Relaxed structures from a DFT study of Li on Ga's site in GaN (P63mc)

They can include metastable forms and reference structures, such as a clean host or a free molecule. Learned potentials proposed many of the starting structures, and made any amorphous part.

A periodic cell (Ga149LiN150, net moment 2 μB), relaxed in r2SCAN:
300
Lattice="15.919 0 0 -7.9595 13.7863 0 0 0 15.5531" pbc="T T T"
Ga 0 1.832 -0.001
Ga 6.368 1.838 -0.001
Ga 9.551 1.838 0.001
Ga 12.734 1.838 0
Ga -1.598 4.599 -0.001
Ga 7.959 4.595 0.001
Ga 11.141 4.596 0.001
Ga -3.187 7.355 0
Ga 6.367 7.353 0
Ga 9.55 7.353 0.001
Ga -4.777 10.11 0.001
Ga -1.593 10.112 0
Ga 1.591 10.112 -0.001
Ga 4.775 10.111 0.001
Ga 7.959 10.109 0.001
Ga -6.368 12.864 0
Ga -3.183 12.866 0
Ga 0 12.868 0
Ga 3.183 12.868 0.001
Ga 6.367 12.866 0.001
N 1.591 4.595 1.944
N -0.001 1.838 1.952
N 3.183 1.838 1.951
N 6.368 1.838 1.953
N 9.551 1.838 1.954
N 12.735 1.838 1.953
N -1.592 4.596 1.952
N 4.774 4.595 1.951
N 7.958 4.595 1.954
N 11.142 4.596 1.954
N -3.186 7.353 1.953
N -0.001 7.353 1.951
N 3.182 7.353 1.951
N 6.366 7.352 1.953
N 9.55 7.352 1.954
N -4.777 10.11 1.954
N -1.593 10.11 1.953
N 1.591 10.111 1.953
N 4.775 10.11 1.954
N 7.958 10.109 1.954
N -6.369 12.866 1.953
N -3.185 12.867 1.953
N 0 12.868 1.954
N 3.183 12.868 1.954
N 6.367 12.867 1.954
Ga 1.592 0.918 2.59
Ga 4.776 0.919 2.592
Ga 7.959 0.919 2.593
Ga 11.143 0.919 2.593
Ga 14.326 0.919 2.592
Ga 0.001 3.678 2.59
Ga 3.182 3.677 2.59
Ga 6.366 3.675 2.592
Ga 9.55 3.676 2.593
Ga 12.734 3.676 2.592
Ga -1.593 6.435 2.59
Ga 1.591 6.432 2.59
Ga 4.774 6.433 2.591
Ga 7.958 6.433 2.593
Ga 11.142 6.434 2.593
Ga -3.185 9.191 2.593
Ga -0.001 9.192 2.592
Ga 3.182 9.191 2.592
Ga 6.366 9.19 2.593
Ga 9.55 9.191 2.593
Ga -4.776 11.948 2.593
Ga -1.592 11.948 2.593
Ga 1.591 11.948 2.593
Ga 4.775 11.948 2.593
Ga 7.959 11.947 2.593
N 1.592 0.918 4.541
N 4.775 0.919 4.544
N 7.959 0.919 4.546
N 11.144 0.92 4.547
N 14.327 0.919 4.545
N 0.001 3.677 4.542
N 3.181 3.676 4.541
N 6.365 3.676 4.545
N 9.55 3.677 4.546
N 12.735 3.677 4.545
N -1.593 6.434 4.541
N 1.59 6.432 4.541
N 4.773 6.432 4.543
N 7.957 6.433 4.546
N 11.142 6.434 4.546
N -3.185 9.191 4.545
N -0.001 9.191 4.544
N 3.182 9.189 4.545
N 6.366 9.19 4.546
N 9.55 9.19 4.546
N -4.777 11.948 4.545
N -1.592 11.948 4.545
N 1.592 11.948 4.546
N 4.775 11.948 4.546
N 7.959 11.947 4.546
Ga 0.002 1.839 5.181
Ga 3.183 1.839 5.185
Ga 6.365 1.838 5.186
Ga 9.55 1.838 5.185
Ga 12.736 1.839 5.185
Ga -1.591 4.598 5.181
Ga 1.593 4.597 5.191
Ga 4.771 4.594 5.186
Ga 7.957 4.595 5.185
Ga 11.143 4.596 5.184
Ga -3.185 7.353 5.184
Ga 0 7.352 5.185
Ga 3.18 7.35 5.186
Ga 6.364 7.351 5.185
Ga 9.549 7.352 5.185
Ga -4.777 10.11 5.185
Ga -1.593 10.11 5.185
Ga 1.59 10.109 5.186
Ga 4.773 10.108 5.185
Ga 7.958 10.109 5.185
Ga -6.368 12.867 5.184
Ga -3.185 12.867 5.185
Ga -0.001 12.867 5.185
Ga 3.183 12.867 5.185
Ga 6.367 12.867 5.184
N 0.002 1.835 7.131
N 3.182 1.834 7.131
N 6.366 1.838 7.138
N 9.552 1.838 7.138
N 12.737 1.84 7.139
N -1.594 4.599 7.131
N 1.592 4.596 7.141
N 4.773 4.596 7.135
N 7.957 4.595 7.138
N 11.143 4.596 7.138
N -3.188 7.353 7.137
N -0.005 7.354 7.131
N 3.182 7.351 7.135
N 6.364 7.351 7.138
N 9.548 7.352 7.138
N -4.779 10.109 7.137
N -1.594 10.111 7.136
N 1.59 10.109 7.138
N 4.773 10.109 7.138
N 7.957 10.108 7.138
N -6.369 12.864 7.137
N -3.185 12.866 7.136
N 0 12.867 7.138
N 3.184 12.868 7.138
N 6.367 12.867 7.138
Ga 1.595 0.918 7.776
Ga 4.772 0.918 7.78
Ga 7.958 0.919 7.777
Ga 11.144 0.92 7.776
Ga 14.33 0.921 7.776
Ga 0.003 3.679 7.779
Ga 3.18 3.671 7.81
Ga 6.361 3.676 7.781
Ga 9.55 3.676 7.776
Ga 12.738 3.679 7.776
Ga -1.592 6.437 7.776
Ga 1.585 6.434 7.81
Ga 4.769 6.43 7.781
Ga 7.956 6.433 7.777
Ga 11.141 6.435 7.777
Ga -3.185 9.192 7.776
Ga -0.003 9.189 7.78
Ga 3.18 9.186 7.781
Ga 6.364 9.189 7.777
Ga 9.549 9.19 7.776
Ga -4.776 11.947 7.776
Ga -1.593 11.948 7.777
Ga 1.591 11.947 7.777
Ga 4.774 11.947 7.776
Ga 7.959 11.947 7.777
N 1.597 0.909 9.73
N 4.787 0.898 9.731
N 7.964 0.92 9.73
N 11.147 0.922 9.73
N 14.325 0.911 9.73
N -0.108 3.614 9.696
N 3.248 3.625 9.718
N 6.381 3.677 9.732
N 9.554 3.677 9.729
N 12.727 3.68 9.73
N -1.598 6.444 9.73
N 4.775 6.434 9.732
N 7.959 6.435 9.731
N 11.14 6.437 9.73
N 1.58 6.516 9.718
N -3.188 9.194 9.729
N -0.013 9.212 9.731
N 3.19 9.202 9.732
N 6.368 9.19 9.731
N 9.549 9.19 9.73
N -4.776 11.943 9.729
N -1.591 11.949 9.729
N 7.96 11.945 9.73
N 1.594 11.952 9.73
N 4.777 11.951 9.729
Li 1.652 4.63 10.256
Ga 0.017 1.834 10.372
Ga 3.194 1.848 10.359
Ga 6.365 1.838 10.365
Ga 9.553 1.839 10.369
Ga 12.741 1.842 10.369
Ga -1.588 4.613 10.372
Ga 4.756 4.587 10.363
Ga 7.96 4.598 10.371
Ga 11.14 4.603 10.371
Ga 3.166 7.34 10.363
Ga 6.362 7.35 10.369
Ga -3.185 7.359 10.369
Ga 0.013 7.358 10.359
Ga 9.548 7.355 10.37
Ga -4.778 10.109 10.369
Ga -1.596 10.115 10.369
Ga 1.59 10.109 10.365
Ga 4.778 10.11 10.371
Ga 7.959 10.107 10.37
Ga -6.364 12.864 10.369
Ga -3.182 12.861 10.369
Ga -0.001 12.867 10.367
Ga 3.185 12.868 10.369
Ga 6.372 12.861 10.371
N -0.001 1.828 12.324
N 3.189 1.826 12.322
N 6.369 1.837 12.321
N 9.553 1.839 12.322
N 12.736 1.839 12.322
N -1.601 4.6 12.324
N 4.785 4.597 12.322
N 7.963 4.597 12.323
N 11.14 4.598 12.323
N -3.187 7.355 12.323
N -0.009 7.364 12.322
N 3.189 7.361 12.322
N 6.367 7.353 12.323
N 9.55 7.353 12.323
N -4.778 10.109 12.323
N -1.597 10.113 12.324
N 1.591 10.113 12.321
N 4.778 10.113 12.323
N 7.959 10.109 12.323
N -6.368 12.864 12.323
N -3.184 12.862 12.324
N 0 12.868 12.322
N 3.185 12.868 12.322
N 6.368 12.864 12.323
N 1.59 4.595 12.489
Ga 3.208 3.658 12.945
Ga 1.588 6.465 12.945
Ga 1.596 0.916 12.96
Ga 4.78 0.913 12.958
Ga 7.96 0.919 12.96
Ga 11.143 0.92 12.961
Ga 14.325 0.914 12.961
Ga -0.027 3.662 12.951
Ga 6.372 3.675 12.958
Ga 9.551 3.676 12.962
Ga 12.729 3.677 12.961
Ga -1.593 6.44 12.96
Ga 4.774 6.433 12.958
Ga 7.958 6.434 12.962
Ga 11.142 6.436 12.962
Ga -3.186 9.193 12.961
Ga -0.004 9.198 12.958
Ga 3.184 9.196 12.958
Ga 6.367 9.19 12.962
Ga 9.55 9.191 12.962
Ga -4.776 11.946 12.961
Ga -1.592 11.949 12.962
Ga 1.591 11.949 12.96
Ga 4.775 11.948 12.962
Ga 7.96 11.946 12.962
N 1.592 0.917 14.915
N 4.778 0.917 14.914
N 7.96 0.919 14.914
N 11.143 0.92 14.914
N 14.325 0.917 14.914
N -0.007 3.673 14.916
N 3.188 3.673 14.915
N 6.37 3.675 14.913
N 9.551 3.676 14.915
N 12.732 3.676 14.914
N -1.594 6.435 14.915
N 1.59 6.44 14.915
N 4.776 6.434 14.914
N 7.959 6.433 14.915
N 11.142 6.434 14.915
N -3.185 9.192 14.915
N -0.001 9.195 14.914
N 3.184 9.194 14.913
N 6.367 9.191 14.915
N 9.55 9.191 14.916
N -4.776 11.947 14.915
N -1.591 11.949 14.916
N 1.592 11.949 14.914
N 4.775 11.949 14.915
N 7.959 11.947 14.915
Ga 1.592 4.596 15.54
Ga 3.185 1.832 15.551
Ga 4.78 4.597 15.55
Ga -0.005 7.358 15.551
Ga 3.187 7.356 15.55

A periodic cell (Ga149LiN150, charge -1, net moment 1 μB), relaxed in r2SCAN:
300
Lattice="15.919 0 0 -7.9595 13.7863 0 0 0 15.5531" pbc="T T T"
Ga 6.368 1.839 -0.002
Ga 9.548 1.839 -0.002
Ga 7.958 4.596 -0.001
Ga -3.187 7.354 -0.002
Ga 3.184 7.354 -0.002
Ga 6.367 7.352 -0.001
Ga 9.549 7.352 -0.001
Ga -4.777 10.108 -0.002
N 3.195 1.841 1.953
N 6.371 1.841 1.955
N 9.545 1.841 1.955
N 12.721 1.841 1.953
N -1.602 4.606 1.953
N 1.599 4.606 1.953
N 4.777 4.597 1.954
N 7.958 4.597 1.955
N 11.14 4.597 1.954
N -3.19 7.356 1.955
N -0.001 7.354 1.952
N 3.187 7.356 1.955
N 6.368 7.352 1.955
N 9.549 7.352 1.955
N -4.777 10.105 1.955
N -1.594 10.11 1.954
N 1.591 10.11 1.954
N 4.774 10.105 1.955
N 7.958 10.107 1.954
N -6.365 12.855 1.953
N -3.184 12.867 1.952
N -0.001 12.868 1.954
N 3.181 12.867 1.952
N 6.362 12.855 1.953
N -0.001 1.838 2.159
Ga 1.626 0.899 2.573
Ga 4.78 0.92 2.586
Ga 7.958 0.92 2.591
Ga 11.137 0.92 2.586
Ga 14.29 0.899 2.573
Ga -0.001 3.718 2.573
Ga 3.182 3.676 2.584
Ga 6.366 3.677 2.59
Ga 9.55 3.677 2.59
Ga 12.735 3.676 2.584
Ga -1.597 6.438 2.586
Ga 1.594 6.438 2.586
Ga 4.775 6.433 2.59
Ga 7.958 6.434 2.592
Ga 11.141 6.433 2.59
Ga -3.185 9.191 2.591
Ga -0.001 9.19 2.588
Ga 3.183 9.191 2.591
Ga 6.367 9.191 2.59
Ga 9.549 9.191 2.59
Ga -4.775 11.943 2.586
Ga -1.594 11.949 2.588
Ga 1.591 11.949 2.588
Ga 4.773 11.943 2.586
Ga 7.958 11.949 2.584
N 1.597 0.915 4.545
N 4.778 0.918 4.544
N 7.958 0.918 4.547
N 11.139 0.918 4.544
N 14.319 0.915 4.545
N -0.001 3.684 4.545
N 3.184 3.677 4.544
N 6.367 3.677 4.546
N 9.549 3.677 4.546
N 12.732 3.677 4.544
N -1.594 6.437 4.544
N 1.591 6.437 4.544
N 4.775 6.434 4.546
N 7.958 6.434 4.547
N 11.141 6.434 4.546
N -3.184 9.191 4.547
N -0.001 9.192 4.545
N 3.182 9.191 4.547
N 6.366 9.19 4.546
N 9.55 9.19 4.546
N -4.775 11.946 4.544
N -1.593 11.948 4.545
N 1.59 11.948 4.545
N 4.772 11.946 4.544
N 7.958 11.946 4.544
Ga -0.001 1.838 5.168
Ga 3.187 1.84 5.181
Ga 6.367 1.838 5.184
Ga 9.55 1.838 5.184
Ga 12.729 1.84 5.181
Ga -1.597 4.599 5.181
Ga 1.594 4.599 5.181
Ga 4.775 4.596 5.183
Ga 7.958 4.595 5.185
Ga 11.142 4.596 5.183
Ga -3.185 7.353 5.184
Ga -0.001 7.353 5.182
Ga 3.183 7.353 5.184
Ga 6.366 7.353 5.185
Ga 9.55 7.353 5.185
Ga -4.777 10.11 5.184
Ga -1.593 10.11 5.184
Ga 1.59 10.11 5.184
Ga 4.774 10.11 5.184
Ga 7.958 10.11 5.183
Ga -6.368 12.863 5.181
Ga -3.185 12.867 5.182
Ga -0.001 12.867 5.184
Ga 3.182 12.867 5.182
Ga 6.366 12.863 5.181
N -0.001 1.838 7.125
N 3.182 1.838 7.134
N 6.366 1.838 7.137
N 9.55 1.838 7.137
N 12.734 1.838 7.134
N -1.593 4.596 7.134
N 1.59 4.596 7.134
N 4.775 4.596 7.136
N 7.958 4.596 7.138
N 11.142 4.596 7.136
N -3.185 7.353 7.137
N -0.001 7.353 7.136
N 3.183 7.353 7.137
N 6.366 7.353 7.138
N 9.55 7.353 7.138
N -4.777 10.11 7.137
N -1.593 10.11 7.138
N 1.59 10.11 7.138
N 4.774 10.11 7.137
N 7.958 10.11 7.136
N -6.369 12.868 7.134
N -3.185 12.867 7.136
N -0.001 12.867 7.138
N 3.182 12.867 7.136
N 6.366 12.868 7.134
Ga 1.588 0.921 7.776
Ga 4.773 0.919 7.777
Ga 7.958 0.919 7.778
Ga 11.143 0.919 7.777
Ga 14.328 0.921 7.776
Ga -0.001 3.673 7.776
Ga 3.182 3.676 7.776
Ga 6.366 3.676 7.778
Ga 9.551 3.676 7.778
Ga 12.735 3.676 7.776
Ga -1.593 6.433 7.777
Ga 1.59 6.433 7.777
Ga 4.774 6.433 7.778
Ga 7.958 6.434 7.778
Ga 11.142 6.433 7.778
Ga -3.185 9.191 7.778
Ga -0.001 9.19 7.778
Ga 3.183 9.191 7.778
Ga 6.366 9.192 7.778
Ga 9.55 9.192 7.778
Ga -4.777 11.949 7.777
Ga -1.594 11.949 7.778
Ga 1.591 11.949 7.778
Ga 4.775 11.949 7.777
Ga 7.958 11.949 7.776
N 1.589 0.92 9.724
N 4.774 0.919 9.728
N 7.958 0.919 9.73
N 11.143 0.919 9.728
N 14.328 0.92 9.724
N -0.001 3.674 9.724
N 3.182 3.676 9.725
N 6.366 3.677 9.729
N 9.55 3.677 9.729
N 12.734 3.676 9.725
N -1.593 6.433 9.728
N 1.59 6.433 9.728
N 4.774 6.433 9.729
N 7.958 6.434 9.73
N 11.142 6.434 9.729
N -3.185 9.191 9.73
N -0.001 9.19 9.73
N 3.183 9.191 9.73
N 6.367 9.191 9.729
N 9.55 9.191 9.729
N -4.777 11.949 9.728
N -1.594 11.949 9.73
N 1.591 11.949 9.73
N 4.775 11.949 9.728
N 7.958 11.949 9.725
Ga -0.001 1.838 10.389
Ga 3.178 1.838 10.374
Ga 6.364 1.838 10.371
Ga 9.552 1.838 10.371
Ga 12.738 1.838 10.374
Ga -1.59 4.592 10.374
Ga 1.588 4.592 10.374
Ga 4.772 4.594 10.371
Ga 7.958 4.595 10.371
Ga 11.145 4.594 10.371
Ga -3.184 7.351 10.371
Ga -0.001 7.35 10.373
Ga 3.181 7.351 10.371
Ga 6.366 7.353 10.371
Ga 9.551 7.353 10.371
Ga -4.778 10.112 10.371
Ga -1.593 10.11 10.371
Ga 1.591 10.11 10.371
Ga 4.775 10.112 10.371
Ga 7.958 10.113 10.371
Ga -6.371 12.872 10.374
Ga -3.187 12.869 10.373
Ga -0.001 12.868 10.371
Ga 3.185 12.869 10.373
Ga 6.368 12.872 10.374
N -0.001 1.838 12.328
N 3.184 1.841 12.316
N 6.367 1.838 12.321
N 9.55 1.838 12.321
N 12.732 1.841 12.316
N -1.596 4.596 12.316
N 1.593 4.596 12.316
N 4.776 4.596 12.321
N 7.958 4.596 12.322
N 11.141 4.596 12.321
N -3.185 7.353 12.321
N -0.001 7.352 12.323
N 3.183 7.353 12.321
N 6.366 7.353 12.322
N 9.55 7.353 12.322
N -4.777 10.11 12.321
N -1.593 10.11 12.323
N 1.591 10.11 12.323
N 4.774 10.11 12.321
N 7.958 10.109 12.321
N -6.37 12.865 12.316
N -3.186 12.868 12.323
N -0.001 12.867 12.323
N 3.184 12.868 12.323
N 6.367 12.865 12.316
Ga 1.588 0.921 13.006
Ga 4.768 0.923 12.969
Ga 7.958 0.921 12.963
Ga 11.148 0.923 12.969
Ga 14.329 0.921 13.006
Ga -0.001 3.673 13.006
Ga 3.178 3.674 12.965
Ga 6.365 3.676 12.963
Ga 9.552 3.676 12.963
Ga 12.739 3.674 12.965
Ga -1.593 6.426 12.969
Ga 1.591 6.426 12.969
Ga 4.773 6.433 12.962
Ga 7.958 6.434 12.961
Ga 11.143 6.433 12.962
Ga -3.186 9.19 12.963
Ga -0.001 9.188 12.964
Ga 3.184 9.19 12.963
Ga 6.367 9.193 12.962
Ga 9.55 9.193 12.962
Ga -1.596 11.95 12.964
Ga 1.593 11.95 12.964
Ga -4.783 11.952 12.969
Ga 4.781 11.952 12.968
Ga 7.958 11.954 12.965
N 1.66 0.879 14.908
N 4.795 0.922 14.917
N 7.958 0.92 14.915
N 11.121 0.922 14.917
N 14.256 0.879 14.907
N 3.189 3.68 14.915
N 6.369 3.679 14.915
N 9.547 3.679 14.915
N 12.728 3.68 14.915
N -0.001 3.757 14.908
N 4.778 6.435 14.915
N 7.958 6.434 14.914
N 11.138 6.435 14.915
N -1.606 6.45 14.917
N 1.604 6.45 14.917
N -3.186 9.191 14.915
N -0.001 9.192 14.916
N 3.183 9.191 14.915
N 6.367 9.187 14.915
N 9.549 9.187 14.915
N -4.769 11.929 14.917
N -1.592 11.948 14.916
N 1.589 11.948 14.916
N 4.767 11.929 14.917
N 7.958 11.941 14.915
Li -0.001 1.838 15.356
Ga 3.16 1.826 15.537
Ga 12.756 1.826 15.537
Ga -1.572 4.582 15.537
Ga 1.569 4.582 15.537
Ga -0.001 7.345 15.545
Ga -6.37 12.893 15.537
Ga -3.192 12.871 15.545
Ga 3.189 12.871 15.545
Ga 6.367 12.893 15.537
Ga 4.769 4.593 15.55
Ga 11.147 4.593 15.55
Ga -1.594 10.11 15.55
Ga 1.592 10.11 15.55
Ga 4.774 10.108 15.551
Ga 7.958 10.116 15.55
Ga -0.001 12.869 15.55

A periodic cell (Ga149LiN150, charge -2), relaxed in r2SCAN:
300
Lattice="15.919 0 0 -7.9595 13.7863 0 0 0 15.5531" pbc="T T T"
Ga 6.366 1.838 0.001
Ga 9.552 1.838 0.001
Ga 4.765 4.589 -0.001
Ga 7.959 4.595 0.001
Ga 11.153 4.589 -0.001
Ga -3.184 7.352 0.001
Ga 3.182 7.352 0.001
Ga 6.367 7.353 0.001
Ga 9.551 7.353 0.001
Ga -4.777 10.111 0.001
Ga -1.594 10.109 -0.001
Ga 1.593 10.109 -0.001
Ga 4.776 10.111 0.001
Ga 7.959 10.122 -0.001
Ga -0.001 12.869 -0.001
N -0.001 1.838 2.036
N 3.19 1.839 1.954
N 6.37 1.839 1.957
N 9.548 1.839 1.957
N 12.728 1.839 1.954
N -1.596 4.601 1.954
N 1.595 4.601 1.954
N 4.777 4.597 1.955
N 7.959 4.596 1.956
N 11.141 4.597 1.955
N -3.187 7.355 1.957
N -0.001 7.354 1.953
N 3.185 7.355 1.957
N 6.368 7.352 1.956
N 9.55 7.352 1.956
N -4.775 10.107 1.957
N -1.593 10.11 1.955
N 1.591 10.11 1.955
N 4.774 10.107 1.957
N 7.959 10.108 1.955
N -6.365 12.861 1.954
N -3.183 12.867 1.953
N -0.001 12.867 1.955
N 3.182 12.867 1.953
N 6.364 12.861 1.954
Ga 1.56 0.937 2.561
Ga 4.766 0.923 2.584
Ga 7.959 0.92 2.591
Ga 11.152 0.923 2.584
Ga 14.358 0.937 2.561
Ga -0.001 3.64 2.561
Ga 3.173 3.671 2.58
Ga 6.364 3.676 2.59
Ga 9.554 3.676 2.59
Ga 12.745 3.671 2.58
Ga -1.591 6.424 2.584
Ga 1.59 6.424 2.584
Ga 4.773 6.431 2.59
Ga 7.959 6.434 2.592
Ga 11.145 6.431 2.59
Ga -3.185 9.19 2.591
Ga -0.001 9.187 2.588
Ga 3.184 9.19 2.591
Ga 6.368 9.194 2.59
Ga 9.55 9.194 2.59
Ga 1.594 11.95 2.588
Ga -4.784 11.954 2.584
Ga -1.596 11.95 2.588
Ga 4.783 11.954 2.584
Ga 7.959 11.96 2.58
N 4.78 0.918 4.545
N 7.959 0.918 4.548
N 11.138 0.918 4.545
N 3.185 3.677 4.544
N 6.368 3.677 4.547
N 9.55 3.677 4.547
N 12.733 3.677 4.544
N -1.594 6.438 4.545
N 1.593 6.438 4.545
N 4.776 6.434 4.547
N 7.959 6.434 4.548
N 11.142 6.434 4.547
N -3.184 9.191 4.548
N -0.001 9.192 4.545
N 3.183 9.191 4.548
N 6.367 9.19 4.547
N 9.551 9.19 4.547
N -4.773 11.944 4.545
N -1.592 11.948 4.545
N 1.59 11.948 4.545
N 4.772 11.944 4.545
N 7.959 11.946 4.544
N 1.605 0.911 4.552
N 14.313 0.911 4.552
N -0.001 3.692 4.552
Ga -0.001 1.838 5.144
Ga 3.18 1.835 5.177
Ga 6.365 1.837 5.182
Ga 9.552 1.837 5.182
Ga 12.738 1.835 5.177
Ga -1.588 4.594 5.176
Ga 1.587 4.594 5.176
Ga 4.771 4.593 5.18
Ga 7.959 4.595 5.184
Ga 11.147 4.593 5.18
Ga -3.183 7.352 5.182
Ga -0.001 7.351 5.18
Ga 3.181 7.352 5.182
Ga 6.366 7.353 5.184
Ga 9.552 7.353 5.184
Ga -4.776 10.112 5.182
Ga -1.592 10.11 5.183
Ga 1.591 10.11 5.183
Ga 4.775 10.112 5.182
Ga 7.959 10.115 5.18
Ga -6.367 12.872 5.177
Ga -3.186 12.868 5.18
Ga -0.001 12.867 5.183
Ga 3.185 12.868 5.18
Ga 6.366 12.872 5.177
N -0.001 1.838 7.119
N 3.187 1.839 7.135
N 6.368 1.838 7.137
N 9.55 1.838 7.137
N 12.731 1.839 7.135
N -1.595 4.598 7.135
N 1.594 4.598 7.135
N 4.777 4.597 7.136
N 7.959 4.596 7.139
N 11.141 4.597 7.136
N -3.185 7.354 7.137
N -0.001 7.354 7.136
N 3.184 7.354 7.137
N 6.367 7.353 7.139
N 9.551 7.353 7.139
N -4.776 10.109 7.137
N -1.592 10.11 7.139
N 1.591 10.11 7.139
N 4.775 10.109 7.137
N 7.959 10.108 7.136
N -6.367 12.863 7.135
N -3.183 12.867 7.136
N -0.001 12.867 7.139
N 3.182 12.867 7.136
N 6.366 12.863 7.135
Ga 1.587 0.922 7.765
Ga 4.773 0.92 7.776
Ga 7.959 0.92 7.778
Ga 11.145 0.92 7.776
Ga 14.331 0.922 7.765
Ga -0.001 3.671 7.765
Ga 3.182 3.676 7.773
Ga 6.366 3.676 7.777
Ga 9.552 3.676 7.777
Ga 12.736 3.676 7.773
Ga -1.592 6.431 7.776
Ga 1.591 6.431 7.776
Ga 4.774 6.433 7.777
Ga 7.959 6.434 7.778
Ga 11.144 6.433 7.777
Ga -3.185 9.191 7.778
Ga -0.001 9.189 7.778
Ga 3.184 9.191 7.778
Ga 6.367 9.192 7.777
Ga 9.55 9.192 7.777
Ga -4.778 11.95 7.776
Ga -1.594 11.949 7.778
Ga 1.593 11.949 7.778
Ga 4.777 11.95 7.776
Ga 7.959 11.95 7.773
N 1.591 0.919 9.716
N 4.776 0.918 9.726
N 7.959 0.919 9.73
N 11.142 0.918 9.726
N 14.327 0.919 9.716
N -0.001 3.676 9.716
N 3.185 3.677 9.722
N 6.367 3.676 9.73
N 9.551 3.676 9.73
N 12.733 3.677 9.722
N -1.592 6.435 9.726
N 1.591 6.435 9.726
N 4.775 6.434 9.73
N 7.959 6.434 9.731
N 11.143 6.434 9.73
N -3.185 9.191 9.73
N -0.001 9.191 9.731
N 3.183 9.191 9.73
N 6.367 9.191 9.73
N 9.551 9.191 9.73
N -4.775 11.948 9.726
N -1.593 11.948 9.731
N 1.591 11.948 9.731
N 4.774 11.948 9.726
N 7.959 11.946 9.722
Ga -0.001 1.838 10.38
Ga 3.177 1.838 10.37
Ga 6.364 1.837 10.373
Ga 9.554 1.837 10.373
Ga 12.74 1.838 10.37
Ga -1.589 4.591 10.37
Ga 1.588 4.591 10.37
Ga 4.771 4.593 10.372
Ga 7.959 4.594 10.372
Ga 11.147 4.593 10.372
Ga -0.001 7.349 10.374
Ga -3.182 7.351 10.373
Ga 3.181 7.351 10.373
Ga 6.366 7.354 10.372
Ga 9.552 7.354 10.372
Ga -4.777 10.113 10.373
Ga -1.593 10.11 10.373
Ga 1.592 10.11 10.373
Ga 4.776 10.113 10.373
Ga 7.959 10.115 10.372
Ga -6.371 12.873 10.37
Ga -3.188 12.869 10.374
Ga -0.001 12.868 10.373
Ga 3.187 12.869 10.374
Ga 6.37 12.873 10.37
N -0.001 1.838 12.311
N 3.186 1.842 12.308
N 6.367 1.838 12.322
N 9.55 1.838 12.322
N 12.732 1.842 12.308
N -1.598 4.596 12.308
N 1.596 4.596 12.308
N 4.777 4.597 12.322
N 7.959 4.595 12.323
N 11.141 4.597 12.322
N -3.184 7.353 12.322
N -0.001 7.351 12.324
N 3.183 7.353 12.322
N 6.367 7.353 12.323
N 9.551 7.353 12.323
N -4.776 10.11 12.322
N -1.592 10.11 12.324
N 1.591 10.11 12.324
N 4.775 10.11 12.322
N 7.959 10.108 12.322
N -6.37 12.863 12.308
N -3.186 12.868 12.324
N -0.001 12.867 12.324
N 3.185 12.868 12.324
N 6.369 12.863 12.308
Ga 1.583 0.924 13.007
Ga 4.763 0.925 12.971
Ga 7.959 0.921 12.966
Ga 11.155 0.925 12.971
Ga 14.334 0.924 13.007
Ga -0.001 3.667 13.007
Ga 3.175 3.672 12.965
Ga 6.364 3.675 12.965
Ga 9.554 3.675 12.965
Ga 12.743 3.672 12.965
Ga -1.592 6.42 12.971
Ga 1.59 6.42 12.971
Ga 4.773 6.432 12.965
Ga 7.959 6.434 12.963
Ga 11.145 6.432 12.965
Ga -3.186 9.19 12.966
Ga -0.001 9.186 12.966
Ga 3.185 9.19 12.966
Ga 6.368 9.194 12.965
Ga 9.55 9.194 12.965
Ga -4.787 11.956 12.971
Ga -1.597 11.951 12.966
Ga 1.595 11.951 12.966
Ga 4.786 11.956 12.971
Ga 7.959 11.958 12.965
N 1.665 0.877 14.887
N 4.796 0.924 14.918
N 7.959 0.921 14.917
N 11.122 0.924 14.918
N 14.253 0.877 14.887
N 3.189 3.68 14.912
N 6.37 3.68 14.917
N 9.548 3.68 14.917
N 12.729 3.68 14.912
N -0.001 3.761 14.887
N -1.607 6.449 14.918
N 1.605 6.449 14.918
N 4.779 6.434 14.917
N 7.959 6.434 14.916
N 11.139 6.434 14.917
N -3.186 9.19 14.917
N -0.001 9.192 14.917
N 3.185 9.19 14.917
N 6.368 9.187 14.917
N 9.549 9.187 14.917
N -4.77 11.928 14.918
N -1.592 11.948 14.917
N 1.59 11.948 14.917
N 4.769 11.928 14.918
N 7.959 11.942 14.912
Li -0.001 1.838 15.543
Ga 3.146 1.823 15.54
Ga 12.772 1.823 15.54
Ga -1.561 4.571 15.54
Ga 1.559 4.571 15.54
Ga -0.001 7.34 15.546
Ga -6.374 12.907 15.54
Ga -3.195 12.873 15.546
Ga 3.194 12.873 15.546
Ga 6.372 12.907 15.54
